Computed properties of CsTiI3 (Pm-3m)

This crystal was built from CsTiCl3 (Pm-3m; itself a randomly generated crystal) by replacing Cl by I.

We optimised the atoms and lattice with plane-wave PBEsol in GPAW, keeping the symmetry. For comparison we relaxed it with the machine-learned potential SevenNet-l3i5.

Computing times, on virtual CPUs of a shared server
Method | k-points | One run
PBEsol (GPAW) | 8×8×8 | 2.3 min on 4 CPUs
SevenNet-l3i5 | n/a | under 1 s on 1 CPU
One run is the wall time to compute the 5-atom cell from scratch, at fixed geometry with those k-points, plus any analysis of its bands, orbitals and charges, which differs between methods.

The density of states is a broadened average over interpolated bands, and can be 20% or more from the value at the Fermi level itself. The orbitals' densities at the program's own Fermi level add up to more than the PBEsol density of states. Two such values in three are over 10% too low, and some by half. PBEsol often misses the gap of magnetic compounds like this one. The formation energy's elemental references include the I2 molecule. Bulk CsTiI3 was computed with parallel spins. At its relaxed geometry under PBEsol, one antiparallel start ends within 15 meV per magnetic atom, so the true order is left open.

{"space_group": "Pm-3m (No. 221)", "abc_angstrom": [5.701, 5.701, 5.701], "angles": [90, 90, 90], "sites": [["I", "3c", 0, 0.5, 0.5], ["Ti", "1b", 0.5, 0.5, 0.5], ["Cs", "1a", 0, 0, 0]]}

At 0 K, SevenNet-l3i5 finds no imaginary vibration in a supercell of 40 atoms.

Property | PBEsol | SevenNet-l3i5
Formation energy (eV/atom) | −1.144 | −1.046
Spin moment per atom (μB) | 0.40 | n/a
Volume per atom (Å³) | 37.06 | 39.76
Bulk modulus (GPa) | n/a | 19
Density of states within 0.4 eV of E_F (states/eV per atom) | 0.71 | n/a

It has no band gap in PBEsol, and the states at the Fermi level are mainly Ti d.